Relaxed structures from a DFT study of the bcc Mo(110) / Mo-terminated A15 Mo3Si(001) junction

They can include metastable forms and reference structures, such as a clean host or a free molecule. Learned potentials proposed many of the starting structures, and made any amorphous part.

The stack (Mo174Si24), relaxed in r2SCAN under constraints:
198
Lattice="10.9177 0 0 4.0033 12.984 0 0 0 34" pbc="T T F"
Mo 0.946 1.298 6.5
Mo 3.676 1.298 6.5
Mo 6.405 1.298 6.5
Mo 9.134 1.298 6.5
Mo 2.839 3.895 6.5
Mo 5.568 3.895 6.5
Mo 8.297 3.895 6.5
Mo 11.027 3.895 6.5
Mo 2.002 6.492 6.5
Mo 4.731 6.492 6.5
Mo 7.46 6.492 6.5
Mo 10.19 6.492 6.5
Mo 3.894 9.089 6.5
Mo 6.623 9.089 6.5
Mo 9.353 9.089 6.5
Mo 12.082 9.089 6.5
Mo 5.786 11.686 6.5
Mo 8.516 11.686 6.5
Mo 11.245 11.686 6.5
Mo 13.975 11.686 6.5
Mo 0 0 8.723
Mo 2.729 0 8.723
Mo 5.459 0 8.723
Mo 8.188 0 8.723
Mo 1.892 2.597 8.723
Mo 4.622 2.597 8.723
Mo 7.351 2.597 8.723
Mo 10.081 2.597 8.723
Mo 3.785 5.194 8.723
Mo 6.514 5.194 8.723
Mo 9.244 5.194 8.723
Mo 11.973 5.194 8.723
Mo 2.948 7.79 8.723
Mo 5.677 7.79 8.723
Mo 8.407 7.79 8.723
Mo 11.136 7.79 8.723
Mo 4.84 10.387 8.723
Mo 7.57 10.387 8.723
Mo 10.299 10.387 8.723
Mo 13.029 10.387 8.723
Mo 0.942 1.293 10.929
Mo 3.678 1.289 10.94
Mo 6.397 1.311 10.921
Mo 9.113 1.291 10.932
Mo 2.836 3.888 10.94
Mo 11.002 3.897 10.919
Mo 12.101 9.09 10.917
Mo 5.798 11.67 10.922
Mo 8.516 11.689 10.945
Mo 11.25 11.689 10.929
Mo 13.999 11.696 10.927
Mo 5.546 3.915 10.965
Mo 8.281 3.921 10.963
Mo 2.016 6.482 10.961
Mo 4.726 6.488 10.986
Mo 7.467 6.497 10.99
Mo 10.169 6.504 10.966
Mo 3.911 9.063 10.961
Mo 6.65 9.068 10.97
Mo 9.35 9.092 10.952
Mo 2.72 0.014 13.148
Mo 1.856 2.527 13.132
Mo 10.009 2.538 13.093
Mo 7.291 2.574 13.126
Mo 11.906 5.101 13.084
Mo 11.195 7.892 13.087
Mo 4.91 10.414 13.124
Mo 10.331 10.455 13.143
Mo 13.109 10.452 13.079
Mo 9.481 12.972 13.147
Mo 0.028 0.032 13.153
Mo 4.604 2.596 13.159
Mo 3.744 5.167 13.24
Mo 6.478 5.167 13.227
Mo 5.713 7.817 13.222
Mo 7.594 10.383 13.17
Mo 12.174 12.954 13.156
Mo 9.24 5.224 13.276
Mo 2.935 7.795 13.256
Mo 8.426 7.794 13.287
Mo 10.889 3.467 15.246
Mo 12.232 9.591 15.25
Mo 6.321 1.257 15.265
Mo 8.089 3.643 15.334
Mo 4.133 9.353 15.326
Mo 5.902 11.748 15.272
Mo 3.639 1.202 15.39
Mo 9.06 1.204 15.366
Mo 2.741 3.531 15.424
Mo 4.679 6.424 15.36
Mo 8.568 11.812 15.403
Mo 14.09 11.811 15.369
Mo 12.472 5.695 15.475
Mo 7.299 6.389 15.473
Mo 10.679 7.373 15.512
Mo 9.454 9.5 15.463
Mo 5.458 3.799 15.618
Mo 6.708 9.164 15.612
Mo 0.914 1.137 16.177
Mo 11.313 11.9 16.194
Mo 9.568 5.433 16.564
Mo 2.645 7.645 16.567
Si 9.589 0.039 17.695
Mo 7.372 1.738 17.726
Si 7.3 4.403 17.732
Si 4.977 8.661 17.739
Mo 4.894 11.33 17.725
Mo 5.208 0.578 17.768
Si 3.002 2.201 17.757
Mo 9.581 2.725 17.762
Mo 11.744 3.843 17.799
Mo 2.98 4.925 17.813
Mo 11.457 9.223 17.822
Mo 13.606 10.337 17.772
Si 9.272 10.875 17.778
Mo 7.05 12.5 17.772
Mo 5.139 5.965 17.893
Si 11.598 6.521 17.905
Mo 9.329 8.141 17.869
Mo 7.209 7.11 17.97
Mo 0.838 1.11 18.834
Mo 5.152 3.287 18.828
Mo 7.128 9.796 18.83
Mo 11.432 11.958 18.84
Mo 9.469 5.413 19.022
Mo 2.832 7.631 19.021
Mo 3.555 1.117 20.193
Si 6.293 1.132 20.173
Mo 9.026 1.116 20.177
Mo 2.418 3.273 20.204
Mo 7.885 3.29 20.194
Si 10.621 3.252 20.207
Si 3.996 5.427 20.238
Mo 12.188 5.445 20.246
Mo 4.399 9.774 20.193
Mo 9.868 9.797 20.217
Si 12.585 9.808 20.214
Si 5.983 11.94 20.176
Mo 14.17 11.948 20.179
Mo 8.723 11.954 20.198
Mo 6.74 5.447 20.252
Mo 5.55 7.621 20.252
Si 8.301 7.639 20.274
Mo 11.024 7.619 20.252
Mo 5.15 3.275 21.33
Mo 7.131 9.799 21.331
Mo 0.838 1.11 21.357
Mo 9.451 5.442 21.426
Mo 2.836 7.618 21.426
Mo 11.442 11.959 21.359
Si 9.6 0.042 22.65
Mo 5.218 0.58 22.65
Mo 7.369 1.667 22.65
Si 2.988 2.206 22.65
Mo 9.525 2.744 22.65
Mo 11.676 3.831 22.65
Si 7.295 4.37 22.65
Mo 2.914 4.908 22.65
Mo 5.065 5.995 22.65
Si 11.601 6.534 22.65
Mo 7.22 7.072 22.65
Mo 9.371 8.159 22.65
Si 4.99 8.698 22.65
Mo 11.527 9.236 22.65
Mo 13.677 10.323 22.65
Si 9.296 10.862 22.65
Mo 4.915 11.4 22.65
Mo 7.066 12.487 22.65
Mo 0.835 1.124 23.874
Mo 5.142 3.288 23.874
Mo 9.448 5.452 23.874
Mo 2.837 7.616 23.874
Mo 7.143 9.78 23.874
Mo 11.45 11.944 23.874
Mo 3.563 1.122 25.099
Si 6.294 1.124 25.099
Mo 9.025 1.125 25.099
Mo 2.413 3.289 25.099
Mo 7.87 3.286 25.099
Si 10.6 3.288 25.099
Si 3.989 5.452 25.099
Mo 6.72 5.453 25.099
Mo 12.176 5.45 25.099
Mo 5.565 7.614 25.099
Si 8.296 7.616 25.099
Mo 11.026 7.617 25.099
Mo 4.415 9.781 25.099
Mo 9.871 9.778 25.099
Si 12.602 9.78 25.099
Si 5.991 11.944 25.099
Mo 8.721 11.945 25.099
Mo 14.178 11.942 25.099
Mo 0.835 1.124 26.324
Mo 5.142 3.288 26.324
Mo 9.448 5.452 26.324
Mo 2.837 7.616 26.324
Mo 7.143 9.78 26.324
Mo 11.45 11.944 26.324

The stack (Mo175Si24), relaxed in r2SCAN under constraints:
199
Lattice="10.9177 0 0 4.0033 12.984 0 0 0 34" pbc="T T F"
Mo 0.946 1.298 6.5
Mo 3.676 1.298 6.5
Mo 6.405 1.298 6.5
Mo 9.134 1.298 6.5
Mo 2.839 3.895 6.5
Mo 5.568 3.895 6.5
Mo 8.297 3.895 6.5
Mo 11.027 3.895 6.5
Mo 2.002 6.492 6.5
Mo 4.731 6.492 6.5
Mo 7.46 6.492 6.5
Mo 10.19 6.492 6.5
Mo 3.894 9.089 6.5
Mo 6.623 9.089 6.5
Mo 9.353 9.089 6.5
Mo 12.082 9.089 6.5
Mo 5.786 11.686 6.5
Mo 8.516 11.686 6.5
Mo 11.245 11.686 6.5
Mo 13.975 11.686 6.5
Mo 0 0 8.723
Mo 2.729 0 8.723
Mo 5.459 0 8.723
Mo 8.188 0 8.723
Mo 1.892 2.597 8.723
Mo 4.622 2.597 8.723
Mo 7.351 2.597 8.723
Mo 10.081 2.597 8.723
Mo 3.785 5.194 8.723
Mo 6.514 5.194 8.723
Mo 9.244 5.194 8.723
Mo 11.973 5.194 8.723
Mo 2.948 7.79 8.723
Mo 5.677 7.79 8.723
Mo 8.407 7.79 8.723
Mo 11.136 7.79 8.723
Mo 4.84 10.387 8.723
Mo 7.57 10.387 8.723
Mo 10.299 10.387 8.723
Mo 13.029 10.387 8.723
Mo 0.944 1.297 10.934
Mo 3.679 1.301 10.937
Mo 6.402 1.295 10.921
Mo 9.123 1.297 10.94
Mo 2.815 3.885 10.931
Mo 5.539 3.894 10.937
Mo 10.996 3.9 10.926
Mo 12.109 9.09 10.927
Mo 5.805 11.675 10.93
Mo 8.517 11.676 10.948
Mo 11.268 11.691 10.937
Mo 14.008 11.705 10.923
Mo 8.289 3.909 10.956
Mo 4.698 6.492 10.952
Mo 7.468 6.491 10.983
Mo 10.166 6.496 10.967
Mo 12.918 6.493 10.957
Mo 3.914 9.073 10.954
Mo 6.654 9.065 10.975
Mo 9.352 9.097 10.962
Mo 2.759 0.028 13.115
Mo 5.49 0.03 13.124
Mo 1.83 2.537 13.147
Mo 7.314 2.58 13.113
Mo 10.028 2.566 13.123
Mo 6.432 5.105 13.15
Mo 11.895 5.125 13.091
Mo 11.205 7.908 13.118
Mo 4.941 10.423 13.147
Mo 10.355 10.497 13.148
Mo 13.166 10.466 13.07
Mo 0.022 0.052 13.155
Mo 4.597 2.603 13.152
Mo 3.688 5.113 13.173
Mo 5.61 7.683 13.157
Mo 7.597 10.401 13.232
Mo 12.201 12.967 13.191
Mo 9.231 5.231 13.282
Mo 2.924 7.827 13.336
Mo 8.501 7.823 13.269
Mo 6.364 1.339 15.254
Mo 10.844 3.615 15.286
Mo 4.408 6.157 15.326
Mo 6.751 8.349 15.28
Mo 12.321 9.806 15.298
Mo 5.878 12.002 15.283
Mo 9.101 1.293 15.413
Mo 3.634 1.354 15.412
Mo 8.061 3.623 15.411
Mo 2.671 3.651 15.421
Mo 14.143 11.911 15.448
Mo 8.647 12.036 15.432
Mo 12.43 5.847 15.477
Mo 7.051 5.934 15.506
Mo 4.364 9.495 15.456
Mo 9.551 9.748 15.514
Mo 10.813 7.659 15.625
Mo 0.895 1.316 16.263
Mo 5.313 3.645 16.306
Mo 11.381 12.082 16.338
Mo 9.547 5.68 16.571
Mo 2.74 7.862 16.57
Mo 7.116 10.133 16.729
Si 9.64 0.258 17.782
Mo 5.258 0.822 17.81
Mo 7.439 1.913 17.799
Si 3.064 2.46 17.791
Mo 9.612 2.949 17.819
Mo 11.779 4.06 17.835
Si 7.368 4.599 17.839
Mo 3.013 5.154 17.845
Mo 7.081 12.775 17.847
Mo 5.163 6.277 17.879
Si 11.654 6.736 17.942
Si 5.014 8.934 17.928
Mo 11.517 9.446 17.903
Mo 13.667 10.547 17.87
Si 9.344 11.125 17.877
Mo 4.918 11.612 17.852
Mo 7.292 7.321 17.968
Mo 9.375 8.388 17.956
Mo 0.884 1.364 18.919
Mo 5.211 3.544 18.934
Mo 11.489 12.18 18.949
Mo 9.512 5.653 19.055
Mo 2.882 7.848 19.072
Mo 7.175 10.048 19.142
Mo 3.617 1.372 20.275
Si 6.341 1.369 20.253
Mo 9.071 1.355 20.266
Mo 2.473 3.521 20.279
Mo 7.924 3.517 20.286
Si 10.662 3.501 20.272
Si 4.049 5.674 20.293
Mo 6.776 5.682 20.31
Mo 12.236 5.679 20.315
Si 8.35 7.843 20.348
Mo 11.069 7.85 20.326
Mo 5.612 7.858 20.336
Mo 4.452 10.025 20.32
Mo 9.913 10.028 20.322
Si 12.637 10.03 20.304
Si 6.019 12.219 20.281
Mo 8.765 12.197 20.297
Mo 14.214 12.185 20.278
Mo 0.879 1.365 21.444
Mo 5.198 3.52 21.45
Mo 9.504 5.668 21.497
Mo 2.88 7.852 21.502
Mo 7.184 10.037 21.525
Mo 11.491 12.197 21.457
Si 9.648 0.28 22.744
Mo 5.267 0.818 22.744
Mo 7.418 1.905 22.744
Si 3.036 2.444 22.744
Mo 9.573 2.982 22.744
Mo 11.724 4.069 22.744
Si 7.343 4.608 22.744
Mo 2.962 5.146 22.744
Mo 5.113 6.233 22.744
Si 11.649 6.772 22.744
Mo 7.268 7.31 22.744
Mo 9.419 8.397 22.744
Si 5.038 8.936 22.744
Mo 11.575 9.474 22.744
Mo 13.726 10.561 22.744
Si 9.345 11.1 22.744
Mo 4.963 11.638 22.744
Mo 7.114 12.725 22.744
Mo 0.883 1.362 23.968
Mo 5.19 3.526 23.968
Mo 9.496 5.69 23.968
Mo 2.885 7.854 23.968
Mo 7.191 10.018 23.968
Mo 11.498 12.182 23.968
Mo 3.611 1.36 25.193
Si 6.342 1.362 25.193
Mo 9.073 1.363 25.193
Mo 2.461 3.527 25.193
Mo 7.918 3.524 25.193
Si 10.649 3.526 25.193
Si 4.037 5.69 25.193
Mo 6.768 5.691 25.193
Mo 12.224 5.688 25.193
Mo 5.613 7.852 25.193
Si 8.344 7.854 25.193
Mo 11.074 7.855 25.193
Mo 4.463 10.019 25.193
Mo 9.919 10.016 25.193
Si 12.65 10.018 25.193
Si 6.039 12.182 25.193
Mo 8.77 12.183 25.193
Mo 14.226 12.18 25.193
Mo 0.883 1.362 26.419
Mo 5.19 3.526 26.419
Mo 9.496 5.69 26.419
Mo 2.885 7.854 26.419
Mo 7.191 10.018 26.419
Mo 11.498 12.182 26.419

One of the parted halves (Mo100), relaxed in r2SCAN with the first 40 atoms held:
100
Lattice="10.9177 0 0 4.0033 12.984 0 0 0 34" pbc="T T F"
Mo 0.946 1.298 6.5
Mo 3.676 1.298 6.5
Mo 6.405 1.298 6.5
Mo 9.134 1.298 6.5
Mo 2.839 3.895 6.5
Mo 5.568 3.895 6.5
Mo 8.297 3.895 6.5
Mo 11.027 3.895 6.5
Mo 2.002 6.492 6.5
Mo 4.731 6.492 6.5
Mo 7.46 6.492 6.5
Mo 10.19 6.492 6.5
Mo 3.894 9.089 6.5
Mo 6.623 9.089 6.5
Mo 9.353 9.089 6.5
Mo 12.082 9.089 6.5
Mo 5.786 11.686 6.5
Mo 8.516 11.686 6.5
Mo 11.245 11.686 6.5
Mo 13.975 11.686 6.5
Mo 0 0 8.723
Mo 2.729 0 8.723
Mo 5.459 0 8.723
Mo 8.188 0 8.723
Mo 1.892 2.597 8.723
Mo 4.622 2.597 8.723
Mo 7.351 2.597 8.723
Mo 10.081 2.597 8.723
Mo 3.785 5.194 8.723
Mo 6.514 5.194 8.723
Mo 9.244 5.194 8.723
Mo 11.973 5.194 8.723
Mo 2.948 7.79 8.723
Mo 5.677 7.79 8.723
Mo 8.407 7.79 8.723
Mo 11.136 7.79 8.723
Mo 4.84 10.387 8.723
Mo 7.57 10.387 8.723
Mo 10.299 10.387 8.723
Mo 13.029 10.387 8.723
Mo 0.948 1.3 10.949
Mo 3.674 1.296 10.949
Mo 6.407 1.3 10.949
Mo 9.133 1.296 10.949
Mo 2.84 3.897 10.949
Mo 5.567 3.893 10.949
Mo 8.299 3.897 10.949
Mo 11.025 3.893 10.949
Mo 2 6.49 10.948
Mo 4.733 6.494 10.948
Mo 7.459 6.49 10.948
Mo 10.191 6.494 10.948
Mo 3.893 9.087 10.949
Mo 6.625 9.091 10.948
Mo 9.352 9.087 10.949
Mo 12.084 9.091 10.949
Mo 5.785 11.684 10.948
Mo 8.517 11.688 10.949
Mo 11.244 11.684 10.949
Mo 13.976 11.688 10.949
Mo 0.001 0.001 13.185
Mo 5.46 0.002 13.185
Mo 1.894 2.598 13.185
Mo 4.621 2.595 13.185
Mo 7.352 2.598 13.185
Mo 10.08 2.595 13.185
Mo 3.786 5.195 13.185
Mo 6.513 5.192 13.185
Mo 9.245 5.195 13.185
Mo 11.972 5.192 13.185
Mo 2.947 7.789 13.185
Mo 5.678 7.792 13.184
Mo 8.406 7.789 13.185
Mo 11.138 7.792 13.185
Mo 4.84 10.385 13.185
Mo 7.571 10.389 13.185
Mo 10.298 10.386 13.185
Mo 13.03 10.389 13.185
Mo 6.732 12.983 13.185
Mo 12.19 12.982 13.185
Mo 0.949 1.299 15.296
Mo 3.673 1.296 15.297
Mo 6.408 1.3 15.296
Mo 9.133 1.297 15.297
Mo 2.842 3.897 15.296
Mo 5.567 3.894 15.296
Mo 8.301 3.898 15.296
Mo 11.025 3.893 15.296
Mo 2 6.49 15.296
Mo 4.733 6.494 15.296
Mo 7.459 6.49 15.296
Mo 10.192 6.494 15.296
Mo 3.894 9.086 15.297
Mo 6.625 9.091 15.296
Mo 9.351 9.085 15.296
Mo 12.084 9.09 15.296
Mo 5.785 11.683 15.297
Mo 8.517 11.687 15.296
Mo 11.244 11.683 15.297
Mo 13.977 11.688 15.296

One of the parted halves (Mo78Si24), relaxed in r2SCAN with the first 48 atoms held:
102
Lattice="10.9177 0 0 4.0033 12.984 0 0 0 34" pbc="T T F"
Mo 4.118 0.974 22.458
Si 10.654 1.512 22.458
Mo 6.273 2.051 22.458
Mo 8.424 3.138 22.458
Si 4.043 3.676 22.458
Mo 10.58 4.215 22.458
Mo 1.813 5.302 22.458
Si 8.35 5.84 22.458
Mo 3.968 6.379 22.458
Mo 6.119 7.466 22.458
Si 12.656 8.004 22.458
Mo 8.275 8.543 22.458
Mo 10.426 9.63 22.458
Si 6.045 10.168 22.458
Mo 12.581 10.707 22.458
Mo 3.815 11.794 22.458
Si 10.351 12.332 22.458
Mo 5.97 12.871 22.458
Mo 8.501 0.43 23.682
Mo 1.89 2.594 23.682
Mo 6.196 4.758 23.682
Mo 10.503 6.922 23.682
Mo 3.891 9.086 23.682
Mo 8.198 11.25 23.682
Mo 0.312 0.429 24.907
Si 3.042 0.43 24.907
Mo 5.773 0.432 24.907
Mo 4.618 2.593 24.907
Si 7.349 2.594 24.907
Mo 10.079 2.596 24.907
Mo 3.468 4.76 24.907
Mo 8.924 4.757 24.907
Si 11.655 4.758 24.907
Mo 2.313 6.921 24.907
Si 5.044 6.922 24.907
Mo 7.775 6.924 24.907
Mo 6.62 9.085 24.907
Si 9.35 9.086 24.907
Mo 12.081 9.088 24.907
Mo 10.926 11.249 24.907
Mo 5.47 11.252 24.907
Si 13.657 11.25 24.907
Mo 8.501 0.43 26.132
Mo 1.89 2.594 26.132
Mo 6.196 4.758 26.132
Mo 10.503 6.922 26.132
Mo 3.891 9.086 26.132
Mo 8.198 11.25 26.132
Mo 8.502 0.43 16.456
Mo 1.89 2.597 16.456
Mo 6.197 4.76 16.455
Mo 10.504 6.923 16.456
Mo 3.89 9.089 16.455
Mo 8.198 11.252 16.455
Si 10.654 1.514 17.428
Si 4.043 3.677 17.428
Si 8.349 5.841 17.427
Si 12.656 8.006 17.428
Si 6.045 10.17 17.427
Si 10.351 12.334 17.428
Mo 4.134 0.97 17.6
Mo 6.258 2.057 17.6
Mo 8.441 3.134 17.6
Mo 10.564 4.221 17.602
Mo 1.829 5.298 17.599
Mo 3.953 6.385 17.601
Mo 6.135 7.462 17.6
Mo 8.259 8.549 17.601
Mo 10.442 9.626 17.6
Mo 12.566 10.713 17.6
Mo 3.83 11.79 17.602
Mo 5.954 12.878 17.6
Mo 8.501 0.431 18.772
Mo 1.89 2.595 18.772
Mo 6.196 4.759 18.771
Mo 10.503 6.923 18.772
Mo 3.892 9.087 18.772
Mo 8.198 11.251 18.772
Mo 0.308 0.434 19.984
Si 3.042 0.431 19.995
Mo 5.776 0.428 19.984
Mo 4.615 2.598 19.984
Si 7.349 2.595 19.995
Mo 10.082 2.591 19.984
Mo 3.471 4.755 19.983
Mo 8.921 4.762 19.984
Si 11.656 4.759 19.996
Mo 2.31 6.926 19.983
Si 5.044 6.923 19.995
Mo 7.778 6.919 19.983
Mo 6.616 9.091 19.983
Si 9.35 9.087 19.995
Mo 12.084 9.083 19.983
Mo 5.473 11.247 19.984
Mo 10.923 11.255 19.983
Si 13.657 11.251 19.996
Mo 8.501 0.431 21.232
Mo 1.89 2.595 21.232
Mo 6.196 4.759 21.232
Mo 10.503 6.923 21.232
Mo 3.892 9.086 21.232
Mo 8.198 11.251 21.232
